Relaxed surfaces of MnTa3Pt12 (Im-3m)

Miller indices refer to the conventional cell with roughly a = 7.9 Å. A slab's termination, or an adsorbate's site, needn't be the most stable one. Unless it was free, the lattice is the bulk crystal's, which may come from another functional.

A (111) slab (5 Mn, 60 Pt and 15 Ta atoms, net moment 25.3 μB), relaxed in r2SCAN:
80
Lattice="11.1937 0 0 5.5968 9.694 0 0 0 24.082" pbc="T T F"
Mn 0 0 7.363
Pt 11.194 4.838 7.435
Pt 9.786 7.275 7.435
Pt 12.601 7.275 7.435
Pt 4.242 2.449 7.507
Pt 6.952 2.449 7.507
Pt 9.792 2.492 7.468
Pt 12.595 2.492 7.468
Pt 5.597 4.796 7.507
Pt 7.054 7.235 7.468
Pt 15.333 7.235 7.468
Pt 8.455 9.662 7.468
Pt 13.932 9.662 7.468
Ta 8.402 4.851 7.63
Ta 13.986 4.851 7.63
Ta 11.194 9.687 7.63
Ta 11.194 3.22 9.572
Ta 8.385 8.084 9.572
Ta 14.002 8.084 9.572
Mn 5.597 3.231 9.726
Pt 1.401 0.809 9.799
Pt 4.172 0.79 9.773
Pt 7.021 0.79 9.773
Pt 9.792 0.809 9.799
Pt 2.771 3.218 9.773
Pt 8.423 3.218 9.773
Pt 4.195 5.686 9.773
Pt 6.999 5.686 9.773
Pt 9.787 5.651 9.771
Pt 12.6 5.651 9.771
Pt 5.597 8.076 9.799
Pt 11.194 8.087 9.771
Ta 2.798 1.616 12.041
Ta 8.395 1.616 12.041
Pt 11.194 1.632 12.025
Pt 9.781 4.017 12.041
Pt 12.606 4.017 12.041
Ta 5.597 6.463 12.041
Pt 8.369 6.463 12.041
Mn 11.194 6.463 12.041
Pt 14.018 6.463 12.041
Pt 7.01 8.878 12.025
Pt 9.781 8.909 12.041
Pt 12.606 8.909 12.041
Pt 15.377 8.878 12.025
Pt 5.597 1.599 12.057
Pt 4.183 4.047 12.057
Pt 7.01 4.047 12.057
Pt 2.826 0.013 14.309
Pt 8.367 0.013 14.309
Pt 1.424 2.441 14.309
Pt 4.196 2.422 14.283
Pt 6.998 2.422 14.283
Pt 9.769 2.441 14.309
Pt 5.597 4.849 14.283
Pt 11.194 4.839 14.311
Pt 4.195 7.24 14.309
Pt 6.999 7.24 14.309
Pt 9.787 7.275 14.311
Pt 12.6 7.275 14.311
Mn 0 0 14.356
Ta 5.597 0.012 14.51
Ta 2.809 4.841 14.51
Ta 8.385 4.841 14.51
Ta 11.194 3.239 16.452
Ta 8.402 8.075 16.452
Ta 13.986 8.075 16.452
Pt 4.195 0.74 16.614
Pt 6.998 0.74 16.614
Pt 1.355 0.782 16.575
Pt 9.839 0.782 16.575
Pt 2.738 3.263 16.614
Pt 8.455 3.263 16.614
Pt 4.14 5.691 16.614
Pt 7.054 5.691 16.614
Pt 9.786 5.65 16.647
Pt 12.601 5.65 16.647
Pt 5.597 8.129 16.575
Pt 11.194 8.088 16.647
Mn 5.597 3.231 16.719

A (110) slab (2 Mn, 24 Pt and 6 Ta atoms, net moment 10 μB), relaxed in r2SCAN with the first 16 atoms held:
32
Lattice="6.8547 0 0 -2.2849 6.4627 0 0 0 24.6815" pbc="T T F"
Ta 4.57 1.616 10.248
Pt 2.285 3.231 10.222
Ta 0 4.847 10.248
Pt 0 0 10.274
Pt 2.285 0.785 11.635
Pt -0.021 2.416 11.635
Pt 4.591 4.047 11.635
Pt 2.285 5.677 11.635
Ta 0 0 13.047
Pt 4.591 1.601 13.047
Mn 2.285 3.231 13.047
Pt -0.021 4.862 13.047
Pt 2.285 0.785 14.459
Pt -0.021 2.416 14.459
Pt 4.591 4.047 14.459
Pt 2.285 5.677 14.459
Mn 0 0 7.492
Pt 4.499 1.666 7.608
Pt 0.071 4.797 7.608
Ta 2.285 3.231 7.742
Pt 2.25 0.789 8.76
Pt -0.007 2.384 8.76
Pt 4.576 4.078 8.76
Pt 2.32 5.674 8.76
Pt 0 0 15.801
Pt 2.285 3.231 15.801
Ta 4.576 1.611 16.083
Ta -0.007 4.852 16.083
Pt 2.321 0.792 17.173
Pt -0.027 2.452 17.173
Pt 4.596 4.01 17.173
Pt 2.249 5.67 17.173

A (211) slab (4 Mn, 48 Pt and 12 Ta atoms, net moment 18.9 μB), relaxed in r2SCAN with the first 20 atoms held:
64
Lattice="6.8547 0 0 0 11.1937 0 0 0 27.7954" pbc="T T F"
Pt 4.57 1.412 12.312
Pt 4.549 4.185 12.282
Pt 4.549 7.009 12.282
Pt 4.57 9.782 12.312
Ta 0 0 13.097
Pt 0 2.772 13.097
Mn 0 5.597 13.097
Pt 0 8.421 13.097
Pt 2.285 1.412 13.883
Pt 2.306 4.185 13.913
Pt 2.306 7.009 13.913
Pt 2.285 9.782 13.883
Pt 4.591 0 14.698
Ta 4.57 2.798 14.713
Pt 4.549 5.597 14.728
Ta 4.57 8.395 14.713
Pt 6.834 1.412 15.513
Pt 0 4.185 15.543
Pt 0 7.009 15.543
Pt 6.834 9.782 15.513
Pt 4.811 4.183 7.582
Pt 4.811 7.011 7.582
Pt 0.153 5.597 8.199
Pt 0.088 0 8.343
Ta 0.021 2.847 8.45
Ta 0.021 8.346 8.45
Pt 2.345 4.167 9.007
Pt 2.345 7.027 9.007
Pt 2.279 1.451 9.103
Pt 2.279 9.743 9.103
Mn 4.594 0 9.485
Ta 4.626 5.597 9.731
Pt 4.579 2.728 9.84
Pt 4.579 8.466 9.84
Pt 6.841 1.388 10.709
Pt 0.019 4.191 10.698
Pt 0.019 7.003 10.698
Pt 6.841 9.806 10.709
Ta 2.306 2.801 11.402
Ta 2.306 8.392 11.402
Pt 2.267 0 11.526
Pt 2.318 5.597 11.486
Pt 2.294 2.822 16.299
Pt 2.294 8.371 16.299
Mn 2.29 0 16.359
Ta 2.242 5.597 16.461
Pt 4.553 1.41 17.098
Pt 4.569 4.198 17.088
Pt 4.569 6.996 17.088
Pt 4.553 9.784 17.098
Pt 0.033 0 17.88
Pt 6.802 5.597 18.011
Ta 6.794 2.85 18.112
Ta 6.794 8.344 18.112
Pt 2.192 4.205 18.717
Pt 2.192 6.989 18.717
Pt 2.279 1.367 18.759
Pt 2.279 9.827 18.759
Ta 4.64 0 19.371
Pt 4.544 2.817 19.497
Mn 4.529 5.597 19.542
Pt 4.544 8.376 19.497
Pt 6.705 1.418 20.222
Pt 6.705 9.775 20.222

A (111) slab (4 Mn, 48 Pt and 12 Ta atoms, net moment 20.2 μB), relaxed in r2SCAN:
64
Lattice="11.1937 0 0 5.5968 9.694 0 0 0 21.797" pbc="T T F"
Mn 0 0 7.413
Pt 11.194 4.837 7.43
Pt 9.785 7.276 7.43
Pt 12.602 7.276 7.43
Pt 4.239 2.447 7.49
Pt 6.955 2.447 7.49
Pt 9.791 2.485 7.452
Pt 12.596 2.485 7.452
Pt 5.597 4.799 7.49
Pt 7.048 7.237 7.452
Pt 15.339 7.237 7.452
Pt 8.45 9.666 7.452
Pt 13.937 9.666 7.452
Ta 5.597 0.001 7.648
Ta 2.799 4.847 7.648
Ta 8.395 4.847 7.648
Ta 11.194 3.201 9.542
Ta 8.369 8.094 9.542
Ta 14.019 8.094 9.542
Mn 5.597 3.231 9.678
Pt 1.406 0.812 9.798
Pt 4.169 0.786 9.759
Pt 7.025 0.786 9.759
Pt 9.787 0.812 9.798
Pt 2.765 3.217 9.759
Pt 8.429 3.217 9.759
Pt 4.193 5.691 9.759
Pt 7.001 5.691 9.759
Pt 9.791 5.653 9.768
Pt 12.596 5.653 9.768
Pt 5.597 8.07 9.798
Pt 11.194 8.082 9.768
Pt 5.597 1.612 12.029
Pt 11.194 1.624 11.999
Pt 4.194 4.041 12.029
Pt 6.999 4.041 12.029
Pt 9.79 4.003 12.038
Pt 12.597 4.003 12.038
Pt 8.362 6.477 12.038
Pt 14.025 6.477 12.038
Pt 7.003 8.882 11.999
Pt 9.766 8.908 12.038
Pt 12.622 8.908 12.038
Pt 15.384 8.882 11.999
Mn 11.194 6.463 12.119
Ta 2.772 1.6 12.255
Ta 8.422 1.6 12.255
Ta 5.597 6.493 12.255
Ta 5.597 -0.001 14.149
Ta 2.798 4.847 14.149
Ta 8.396 4.847 14.149
Pt 2.853 0.028 14.345
Pt 8.34 0.028 14.345
Pt 1.451 2.457 14.345
Pt 9.742 2.457 14.345
Pt 11.194 4.895 14.307
Pt 4.195 7.209 14.345
Pt 6.999 7.209 14.345
Pt 9.836 7.247 14.307
Pt 12.551 7.247 14.307
Mn 0 0 14.384
Pt 4.189 2.418 14.367
Pt 7.005 2.418 14.367
Pt 5.597 4.857 14.367

A (111) slab with C added as an adsorbate (1 C, 4 Mn, 48 Pt and 12 Ta atoms, net moment 19.1 μB), relaxed in r2SCAN with the first 32 atoms held:
65
Lattice="11.1937 0 0 5.5968 9.694 0 0 0 21.797" pbc="T T F"
Mn 0 0 6.163
Pt 4.239 2.447 6.24
Pt 6.955 2.447 6.24
Pt 9.791 2.485 6.202
Pt 12.596 2.485 6.202
Pt 5.597 4.799 6.24
Pt 11.194 4.837 6.18
Pt 7.048 7.237 6.202
Pt 15.339 7.237 6.202
Pt 9.785 7.276 6.18
Pt 12.602 7.276 6.18
Pt 8.45 9.666 6.202
Pt 13.937 9.666 6.202
Ta 5.597 0.001 6.398
Ta 2.799 4.847 6.398
Ta 8.395 4.847 6.398
Ta 11.194 3.201 8.292
Ta 8.369 8.094 8.292
Ta 14.019 8.094 8.292
Mn 5.597 3.231 8.428
Pt 1.406 0.812 8.548
Pt 4.169 0.786 8.509
Pt 7.025 0.786 8.509
Pt 9.787 0.812 8.548
Pt 2.765 3.217 8.509
Pt 8.429 3.217 8.509
Pt 4.193 5.691 8.509
Pt 7.001 5.691 8.509
Pt 9.791 5.653 8.518
Pt 12.596 5.653 8.518
Pt 5.597 8.07 8.548
Pt 11.194 8.082 8.518
Pt 5.597 1.613 10.779
Pt 11.194 1.61 10.76
Pt 4.189 4.042 10.773
Pt 7.005 4.042 10.773
Pt 9.792 4.005 10.792
Pt 12.595 4.005 10.792
Pt 8.344 6.464 10.81
Pt 14.043 6.464 10.81
Pt 6.997 8.869 10.75
Pt 9.763 8.901 10.787
Pt 12.625 8.901 10.787
Pt 15.391 8.869 10.75
Ta 5.597 6.472 10.912
Mn 11.194 6.461 10.862
Ta 2.77 1.592 10.986
Ta 8.424 1.592 10.986
Ta 5.597 0.004 12.901
Ta 8.42 4.835 12.911
Ta 13.967 4.835 12.911
Pt 2.888 0.052 13.095
Pt 8.306 0.052 13.095
Pt 4.184 2.44 13.108
Pt 7.01 2.44 13.108
Pt 1.454 2.46 13.091
Pt 9.74 2.46 13.091
Pt 5.597 4.86 13.054
Pt 11.194 4.89 13.059
Pt 7.094 7.251 13.136
Pt 9.852 7.251 13.051
Pt 12.535 7.251 13.051
Pt 15.293 7.251 13.136
Mn 11.194 0.124 13.258
C 5.597 7.975 14.075

A (111) slab with C added as an adsorbate (1 C, 4 Mn, 48 Pt and 12 Ta atoms, net moment 19.1 μB), relaxed in r2SCAN with the first 32 atoms held:
65
Lattice="11.1937 0 0 5.5968 9.694 0 0 0 21.797" pbc="T T F"
Mn 0 0 6.163
Pt 4.239 2.447 6.24
Pt 6.955 2.447 6.24
Pt 9.791 2.485 6.202
Pt 12.596 2.485 6.202
Pt 5.597 4.799 6.24
Pt 11.194 4.837 6.18
Pt 7.048 7.237 6.202
Pt 15.339 7.237 6.202
Pt 9.785 7.276 6.18
Pt 12.602 7.276 6.18
Pt 8.45 9.666 6.202
Pt 13.937 9.666 6.202
Ta 5.597 0.001 6.398
Ta 2.799 4.847 6.398
Ta 8.395 4.847 6.398
Ta 11.194 3.201 8.292
Ta 8.369 8.094 8.292
Ta 14.019 8.094 8.292
Mn 5.597 3.231 8.428
Pt 1.406 0.812 8.548
Pt 4.169 0.786 8.509
Pt 7.025 0.786 8.509
Pt 9.787 0.812 8.548
Pt 2.765 3.217 8.509
Pt 8.429 3.217 8.509
Pt 4.193 5.691 8.509
Pt 7.001 5.691 8.509
Pt 9.791 5.653 8.518
Pt 12.596 5.653 8.518
Pt 5.597 8.07 8.548
Pt 11.194 8.082 8.518
Pt 7.026 8.869 10.718
Pt 5.618 1.607 10.781
Pt 11.202 1.609 10.758
Pt 4.202 4.036 10.774
Pt 7.014 4.025 10.781
Pt 9.797 3.999 10.787
Pt 12.597 4.007 10.778
Pt 8.331 6.457 10.828
Pt 14.022 6.475 10.778
Pt 9.767 8.945 10.828
Pt 12.628 8.904 10.787
Pt 15.401 8.882 10.758
Mn 11.191 6.464 10.855
Ta 2.761 1.617 10.966
Ta 8.425 1.599 10.992
Ta 5.577 6.494 10.966
Ta 2.813 4.838 12.893
Ta 8.433 4.813 12.917
Ta 11.242 9.678 12.917
Pt 9.882 7.22 13.043
Pt 8.343 0.021 13.095
Pt 4.201 2.396 13.081
Pt 7.019 2.41 13.117
Pt 1.461 2.48 13.076
Pt 9.75 2.459 13.095
Pt 5.622 4.858 13.081
Pt 11.214 4.882 13.051
Pt 4.18 7.189 13.076
Pt 12.573 7.236 13.051
Mn 11.09 0.06 13.205
Pt 7.037 7.208 13.162
Pt 8.47 9.69 13.162
C 7.003 8.882 14.123

A (111) slab with CO added as an adsorbate (1 C, 4 Mn, 1 O, 48 Pt and 12 Ta atoms, net moment 20 μB), relaxed in r2SCAN with the first 32 atoms held:
66
Lattice="11.1937 0 0 5.5968 9.694 0 0 0 21.797" pbc="T T F"
Mn 0 0 6.163
Pt 4.239 2.447 6.24
Pt 6.955 2.447 6.24
Pt 9.791 2.485 6.202
Pt 12.596 2.485 6.202
Pt 5.597 4.799 6.24
Pt 11.194 4.837 6.18
Pt 7.048 7.237 6.202
Pt 15.339 7.237 6.202
Pt 9.785 7.276 6.18
Pt 12.602 7.276 6.18
Pt 8.45 9.666 6.202
Pt 13.937 9.666 6.202
Ta 5.597 0.001 6.398
Ta 2.799 4.847 6.398
Ta 8.395 4.847 6.398
Ta 11.194 3.201 8.292
Ta 8.369 8.094 8.292
Ta 14.019 8.094 8.292
Mn 5.597 3.231 8.428
Pt 1.406 0.812 8.548
Pt 4.169 0.786 8.509
Pt 7.025 0.786 8.509
Pt 9.787 0.812 8.548
Pt 2.765 3.217 8.509
Pt 8.429 3.217 8.509
Pt 4.193 5.691 8.509
Pt 7.001 5.691 8.509
Pt 9.791 5.653 8.518
Pt 12.596 5.653 8.518
Pt 5.597 8.07 8.548
Pt 11.194 8.082 8.518
Pt 11.194 1.632 10.736
Pt 5.597 1.605 10.78
Pt 4.189 4.037 10.776
Pt 7.005 4.037 10.776
Pt 9.789 4.014 10.795
Pt 12.598 4.014 10.795
Pt 8.326 6.47 10.82
Pt 14.061 6.47 10.82
Pt 6.996 8.874 10.752
Pt 9.761 8.897 10.791
Pt 12.626 8.897 10.791
Pt 15.392 8.874 10.752
Ta 5.597 6.478 10.94
Mn 11.194 6.464 10.862
Ta 2.771 1.589 10.991
Ta 8.422 1.589 10.991
Ta 5.597 0.004 12.895
Ta 8.424 4.819 12.905
Ta 13.963 4.819 12.905
Pt 2.867 0.031 13.098
Pt 8.327 0.031 13.098
Mn 11.194 0.093 13.071
Pt 4.185 2.413 13.113
Pt 7.009 2.413 13.113
Pt 1.454 2.458 13.088
Pt 9.74 2.458 13.088
Pt 5.597 4.822 13.062
Pt 11.194 4.891 13.061
Pt 9.834 7.24 13.059
Pt 12.553 7.24 13.059
Pt 4.177 7.225 13.157
Pt 7.016 7.225 13.157
C 5.597 7.375 14.604
O 5.597 7.48 15.769

A (111) slab with CO added as an adsorbate (1 C, 4 Mn, 1 O, 48 Pt and 12 Ta atoms, net moment 20 μB), relaxed in r2SCAN with the first 32 atoms held:
66
Lattice="11.1937 0 0 5.5968 9.694 0 0 0 21.797" pbc="T T F"
Mn 0 0 6.163
Pt 4.239 2.447 6.24
Pt 6.955 2.447 6.24
Pt 9.791 2.485 6.202
Pt 12.596 2.485 6.202
Pt 5.597 4.799 6.24
Pt 11.194 4.837 6.18
Pt 7.048 7.237 6.202
Pt 15.339 7.237 6.202
Pt 9.785 7.276 6.18
Pt 12.602 7.276 6.18
Pt 8.45 9.666 6.202
Pt 13.937 9.666 6.202
Ta 5.597 0.001 6.398
Ta 2.799 4.847 6.398
Ta 8.395 4.847 6.398
Ta 11.194 3.201 8.292
Ta 8.369 8.094 8.292
Ta 14.019 8.094 8.292
Mn 5.597 3.231 8.428
Pt 1.406 0.812 8.548
Pt 4.169 0.786 8.509
Pt 7.025 0.786 8.509
Pt 9.787 0.812 8.548
Pt 2.765 3.217 8.509
Pt 8.429 3.217 8.509
Pt 4.193 5.691 8.509
Pt 7.001 5.691 8.509
Pt 9.791 5.653 8.518
Pt 12.596 5.653 8.518
Pt 5.597 8.07 8.548
Pt 11.194 8.082 8.518
Pt 5.597 1.611 10.777
Pt 11.194 1.617 10.759
Pt 4.194 4.041 10.777
Pt 7 4.041 10.777
Pt 9.791 4.003 10.786
Pt 12.596 4.003 10.787
Pt 8.362 6.478 10.787
Pt 14.025 6.478 10.786
Pt 6.998 8.885 10.759
Pt 9.764 8.907 10.787
Pt 12.622 8.907 10.786
Pt 15.39 8.885 10.758
Mn 11.194 6.463 10.864
Ta 2.77 1.6 11
Ta 8.423 1.599 11
Ta 5.597 6.495 11
Ta 5.597 0.002 12.898
Ta 2.8 4.846 12.898
Ta 8.393 4.846 12.898
Pt 11.194 4.896 13.05
Pt 9.837 7.246 13.05
Pt 12.551 7.246 13.05
Pt 2.867 0.028 13.094
Pt 8.33 0.029 13.093
Pt 4.19 2.419 13.114
Pt 7.004 2.419 13.114
Pt 1.457 2.468 13.093
Pt 9.737 2.466 13.093
Pt 5.597 4.856 13.114
Pt 4.189 7.198 13.093
Pt 7.006 7.198 13.094
Mn 11.191 0.001 13.162
C 5.75 9.626 15.254
O 5.857 9.58 16.379
